Relaxed structures: Cmcm TaB(010) on P63mc GaN(10-10)

5 cells of TaB(010) on 3 of GaN(10-10), with [100] along [1-210]; the film is strained by −1.3% and −2.8% in the plane and +1.3% along its normal. The learned potential PET-MAD placed the film on the substrate, for up to three pairs of terminations. DFT then relaxed up to 6 Å on each side of the interface, with the rest of the substrate held and the rest of the film rigid, and the same atoms of each slab alone.

The interface (30 B, 42 Ga, 42 N and 30 Ta atoms), relaxed in r2SCAN+rVV10:
144
Lattice="3.1824 0 0 0 15.5482 0 0 0 44.8" pbc="T T F"
N 0.001 3.224 6.918
N 0.001 8.407 6.918
N 0.001 13.59 6.918
Ga 3.181 5.015 7.182
Ga 3.181 10.198 7.182
Ga 3.181 15.38 7.182
Ga 1.593 2.605 7.723
Ga 1.593 7.788 7.723
Ga 1.593 12.971 7.723
N 1.591 0.658 7.797
N 1.591 5.841 7.797
N 1.591 11.024 7.797
N 1.592 3.223 9.643
N 1.592 8.406 9.643
N 1.592 13.588 9.643
Ga 1.59 5.163 9.697
Ga 1.59 10.346 9.697
Ga 1.59 15.528 9.697
N 3.181 0.646 10.561
Ga 0.001 2.606 10.551
N 3.181 5.829 10.561
Ga 0.001 7.788 10.551
N 3.181 11.012 10.561
Ga 0.001 12.971 10.551
Ga 0 0 12.399
N 0 3.23 12.399
Ga 0 5.183 12.399
N 0 8.413 12.399
Ga 0 10.365 12.399
N 0 13.596 12.399
N 1.591 0.639 13.318
Ga 1.591 2.591 13.318
N 1.591 5.822 13.318
Ga 1.591 7.774 13.318
N 1.591 11.004 13.318
Ga 1.591 12.957 13.318
Ga 1.591 0 15.155
N 1.591 3.23 15.155
Ga 1.591 5.183 15.155
N 1.591 8.413 15.155
Ga 1.591 10.365 15.155
N 1.591 13.596 15.155
N 0 0.639 16.074
Ga 0 2.591 16.074
N 0 5.822 16.074
Ga 0 7.774 16.074
N 0 11.004 16.074
Ga 0 12.957 16.074
Ga 0 0 17.911
N 0 3.23 17.911
Ga 0 5.183 17.911
N 0 8.413 17.911
Ga 0 10.365 17.911
N 0 13.596 17.911
N 1.591 0.639 18.83
Ga 1.591 2.591 18.83
N 1.591 5.822 18.83
Ga 1.591 7.774 18.83
N 1.591 11.004 18.83
Ga 1.591 12.957 18.83
N 1.592 3.221 20.635
Ga 1.591 5.17 20.641
N 1.591 8.433 20.631
Ga 1.592 10.379 20.694
N 1.593 13.587 20.655
Ga 1.592 15.533 20.721
Ga 0 2.551 21.511
N 0 5.84 21.536
Ga 3.182 7.795 21.52
Ga 0.002 12.95 21.572
N 0.002 0.62 21.703
N 0.001 10.992 21.662
N 3.182 3.266 23.259
Ga 0 5.204 23.337
N 3.18 8.352 23.34
N 0.004 13.624 23.36
Ga 0.002 10.316 23.532
Ga 0.004 0.035 23.643
Ga 1.59 2.964 24.283
Ga 1.587 7.713 24.326
Ga 1.595 13.062 24.313
N 1.591 5.641 24.36
N 1.594 10.982 24.508
N 1.596 0.43 24.787
Ta 1.597 5.292 26.42
Ta 1.598 11.523 26.524
Ta 1.599 2.055 26.623
Ta 1.599 14.659 26.554
Ta 1.6 8.448 26.777
B 0.007 3.717 27.358
B 0.008 6.818 27.409
B 0.008 9.992 27.443
B 0.008 13.065 27.415
B 0.008 0.59 27.475
B 0.007 5.264 28.326
B 0.008 2.169 28.4
B 0.008 11.52 28.395
B 0.008 14.598 28.4
B 0.009 8.378 28.494
Ta 1.599 3.729 29.145
Ta 1.599 0.601 29.2
Ta 1.599 6.802 29.18
Ta 1.599 9.974 29.212
Ta 1.599 13.056 29.173
Ta 0.008 2.169 31.024
Ta 0.008 5.267 31.033
Ta 0.008 8.385 31.032
Ta 0.008 11.505 31.046
Ta 0.008 14.606 31.036
B 1.599 0.612 31.786
B 1.599 3.722 31.786
B 1.599 6.832 31.786
B 1.599 9.941 31.786
B 1.599 13.051 31.786
B 1.599 2.167 32.819
B 1.599 5.277 32.819
B 1.599 8.387 32.819
B 1.599 11.496 32.819
B 1.599 14.606 32.819
Ta 0.009 0.613 33.571
Ta 0.009 3.723 33.571
Ta 0.009 6.832 33.571
Ta 0.009 9.942 33.571
Ta 0.009 13.052 33.571
Ta 1.6 2.167 35.387
Ta 1.6 5.276 35.387
Ta 1.6 8.386 35.387
Ta 1.6 11.495 35.387
Ta 1.6 14.605 35.387
B 0.008 0.613 36.167
B 0.008 3.723 36.167
B 0.008 6.832 36.167
B 0.008 9.942 36.167
B 0.008 13.052 36.167
B 0.008 2.167 37.118
B 0.008 5.276 37.118
B 0.008 8.386 37.118
B 0.008 11.496 37.118
B 0.008 14.605 37.118
Ta 1.599 0.611 37.927
Ta 1.599 3.721 37.927
Ta 1.599 6.831 37.927
Ta 1.599 9.94 37.927
Ta 1.599 13.05 37.927

The strained slab of Cmcm TaB(010) alone (30 B and 30 Ta atoms), relaxed in r2SCAN+rVV10:
60
Lattice="3.1824 0 0 0 15.5482 0 0 0 25.6" pbc="T T F"
Ta 1.601 2.11 7.124
Ta 1.601 5.22 7.124
Ta 1.601 8.329 7.124
Ta 1.601 11.439 7.124
Ta 1.601 14.549 7.124
B 0.01 0.555 7.921
B 0.01 3.665 7.921
B 0.01 6.775 7.921
B 0.01 9.884 7.921
B 0.01 12.994 7.921
B 0.01 2.11 8.866
B 0.01 5.22 8.866
B 0.01 8.33 8.866
B 0.01 11.439 8.866
B 0.01 14.549 8.866
Ta 1.601 0.555 9.676
Ta 1.601 3.665 9.676
Ta 1.601 6.775 9.676
Ta 1.601 9.884 9.676
Ta 1.601 12.994 9.676
Ta 0.01 2.11 11.543
Ta 0.01 5.22 11.543
Ta 0.01 8.33 11.543
Ta 0.01 11.439 11.543
Ta 0.01 14.549 11.543
B 1.601 0.555 12.287
B 1.601 3.665 12.287
B 1.601 6.774 12.287
B 1.601 9.884 12.287
B 1.601 12.994 12.287
B 1.602 2.11 13.319
B 1.602 5.22 13.319
B 1.602 8.33 13.319
B 1.602 11.439 13.319
B 1.602 14.549 13.319
Ta 0.011 0.556 14.072
Ta 0.011 3.666 14.072
Ta 0.011 6.775 14.072
Ta 0.011 9.885 14.072
Ta 0.011 12.995 14.072
Ta 1.603 2.109 15.888
Ta 1.603 5.219 15.888
Ta 1.603 8.329 15.888
Ta 1.603 11.438 15.888
Ta 1.603 14.548 15.888
B 0.01 0.556 16.668
B 0.01 3.666 16.668
B 0.01 6.775 16.668
B 0.01 9.885 16.668
B 0.01 12.995 16.668
B 0.01 2.11 17.619
B 0.01 5.219 17.619
B 0.01 8.329 17.619
B 0.01 11.438 17.619
B 0.01 14.548 17.619
Ta 1.601 0.554 18.428
Ta 1.601 3.664 18.428
Ta 1.601 6.774 18.428
Ta 1.601 9.883 18.428
Ta 1.601 12.993 18.428

The interface (30 B, 42 Ga, 42 N and 30 Ta atoms), relaxed in r2SCAN+rVV10:
144
Lattice="3.1824 0 0 0 15.5482 0 0 0 44.8" pbc="T T F"
N 0.001 3.224 6.825
N 0.001 8.407 6.825
N 0.001 13.59 6.825
Ga 3.181 5.015 7.089
Ga 3.181 10.198 7.089
Ga 3.181 15.38 7.089
Ga 1.593 2.605 7.629
Ga 1.593 7.788 7.629
Ga 1.593 12.971 7.629
N 1.591 0.658 7.704
N 1.591 5.841 7.704
N 1.591 11.024 7.704
N 1.592 3.223 9.55
N 1.592 8.406 9.55
N 1.592 13.588 9.55
Ga 1.59 5.163 9.604
Ga 1.59 10.346 9.604
Ga 1.59 15.528 9.604
N 3.181 0.646 10.467
Ga 0.001 2.606 10.457
N 3.181 5.829 10.467
Ga 0.001 7.788 10.457
N 3.181 11.012 10.467
Ga 0.001 12.971 10.457
Ga 0 0 12.306
N 0 3.23 12.306
Ga 0 5.183 12.306
N 0 8.413 12.306
Ga 0 10.365 12.306
N 0 13.596 12.306
N 1.591 0.639 13.225
Ga 1.591 2.591 13.225
N 1.591 5.822 13.225
Ga 1.591 7.774 13.225
N 1.591 11.004 13.225
Ga 1.591 12.957 13.225
Ga 1.591 0 15.062
N 1.591 3.23 15.062
Ga 1.591 5.183 15.062
N 1.591 8.413 15.062
Ga 1.591 10.365 15.062
N 1.591 13.596 15.062
N 0 0.639 15.981
Ga 0 2.591 15.981
N 0 5.822 15.981
Ga 0 7.774 15.981
N 0 11.004 15.981
Ga 0 12.957 15.981
Ga 0 0 17.818
N 0 3.23 17.818
Ga 0 5.183 17.818
N 0 8.413 17.818
Ga 0 10.365 17.818
N 0 13.596 17.818
N 1.591 0.639 18.737
Ga 1.591 2.591 18.737
N 1.591 5.822 18.737
Ga 1.591 7.774 18.737
N 1.591 11.004 18.737
Ga 1.591 12.957 18.737
N 1.591 13.596 20.536
Ga 1.591 15.543 20.542
N 1.591 3.251 20.582
Ga 1.591 5.204 20.585
N 1.591 8.395 20.598
Ga 1.591 10.348 20.595
N 0 0.663 21.418
Ga 0 12.915 21.397
Ga 0 2.598 21.482
N 0 5.816 21.53
Ga 0 7.784 21.539
N 0 10.981 21.522
N 0 13.64 23.151
Ga 0 15.542 23.212
N 0 3.131 23.38
Ga 0 5.104 23.364
N 0 8.498 23.395
Ga 0 10.501 23.459
Ga 1.591 13.158 24.081
N 1.591 0.437 24.173
N 1.591 5.813 24.204
Ga 1.591 2.407 24.302
Ga 1.591 7.777 24.277
N 1.591 11.257 24.289
B 3.181 13.578 26.198
Ta 1.59 5.765 26.282
Ta 1.59 15.289 26.252
B 3.181 1.329 26.444
B 3.181 4.18 26.433
B 3.181 7.39 26.388
B 3.181 10.313 26.506
Ta 1.59 11.879 26.454
Ta 1.59 2.752 27.109
Ta 1.59 8.854 27.056
Ta 3.181 13.586 28.654
Ta 3.181 1.089 28.808
Ta 3.181 4.296 28.841
Ta 3.181 7.288 28.793
Ta 3.181 10.489 28.838
B 1.59 8.896 29.524
B 1.59 12.052 29.533
B 1.59 2.681 29.553
B 1.59 15.098 29.562
B 1.59 5.797 29.659
B 1.59 13.571 30.516
B 1.59 1.115 30.597
B 1.59 4.245 30.634
B 1.59 7.346 30.612
B 1.59 10.478 30.607
Ta 3.181 8.907 31.347
Ta 3.181 12.039 31.338
Ta 3.181 15.104 31.343
Ta 3.181 2.678 31.355
Ta 3.181 5.798 31.402
Ta 1.59 1.131 33.188
Ta 1.59 4.241 33.188
Ta 1.59 7.351 33.188
Ta 1.59 10.46 33.188
Ta 1.59 13.57 33.188
B 3.182 2.686 33.926
B 3.182 5.796 33.926
B 3.182 8.906 33.926
B 3.182 12.015 33.926
B 3.182 15.125 33.926
B 3.182 1.131 34.996
B 3.182 4.241 34.996
B 3.182 7.351 34.996
B 3.182 10.46 34.996
B 3.182 13.57 34.996
Ta 1.591 2.686 35.7
Ta 1.591 5.795 35.7
Ta 1.591 8.905 35.7
Ta 1.591 12.014 35.7
Ta 1.591 15.124 35.7
Ta 0.002 1.131 37.605
Ta 0.002 4.241 37.605
Ta 0.002 7.35 37.605
Ta 0.002 10.46 37.605
Ta 0.002 13.57 37.605
B 1.594 2.686 38.003
B 1.594 5.795 38.003
B 1.594 8.905 38.003
B 1.594 12.015 38.003
B 1.594 15.124 38.003

The strained slab of Cmcm TaB(010) alone (30 B and 30 Ta atoms), relaxed in r2SCAN+rVV10:
60
Lattice="3.1824 0 0 0 15.5482 0 0 0 25.6" pbc="T T F"
B 3.181 1.116 6.989
B 3.181 4.225 6.989
B 3.181 7.335 6.989
B 3.181 10.445 6.989
B 3.181 13.554 6.989
Ta 1.589 2.671 7.438
Ta 1.589 5.78 7.438
Ta 1.589 8.89 7.438
Ta 1.589 12 7.438
Ta 1.589 15.109 7.438
Ta 3.18 1.116 9.362
Ta 3.18 4.226 9.362
Ta 3.18 7.335 9.362
Ta 3.18 10.445 9.362
Ta 3.18 13.555 9.361
B 1.589 2.671 10.056
B 1.589 5.78 10.056
B 1.589 8.89 10.056
B 1.589 12 10.056
B 1.589 15.109 10.056
B 1.589 1.116 11.144
B 1.589 4.226 11.145
B 1.589 7.335 11.145
B 1.589 10.445 11.144
B 1.589 13.555 11.144
Ta 3.18 2.671 11.897
Ta 3.18 5.78 11.897
Ta 3.18 8.89 11.897
Ta 3.18 12 11.897
Ta 3.18 15.109 11.897
Ta 1.589 1.116 13.715
Ta 1.589 4.226 13.715
Ta 1.589 7.335 13.715
Ta 1.589 10.445 13.715
Ta 1.589 13.555 13.715
B 3.18 2.671 14.454
B 3.18 5.78 14.454
B 3.18 8.89 14.454
B 3.18 12 14.454
B 3.18 15.109 14.454
B 3.181 1.116 15.524
B 3.181 4.226 15.524
B 3.181 7.335 15.524
B 3.181 10.445 15.524
B 3.181 13.555 15.524
Ta 1.589 2.67 16.227
Ta 1.589 5.779 16.227
Ta 1.589 8.889 16.227
Ta 1.589 11.999 16.227
Ta 1.589 15.108 16.227
Ta 0.001 1.115 18.132
Ta 0.001 4.225 18.132
Ta 0.001 7.335 18.132
Ta 0.001 10.444 18.132
Ta 0.001 13.554 18.132
B 1.592 2.67 18.53
B 1.592 5.78 18.53
B 1.592 8.889 18.53
B 1.592 11.999 18.53
B 1.592 15.109 18.53
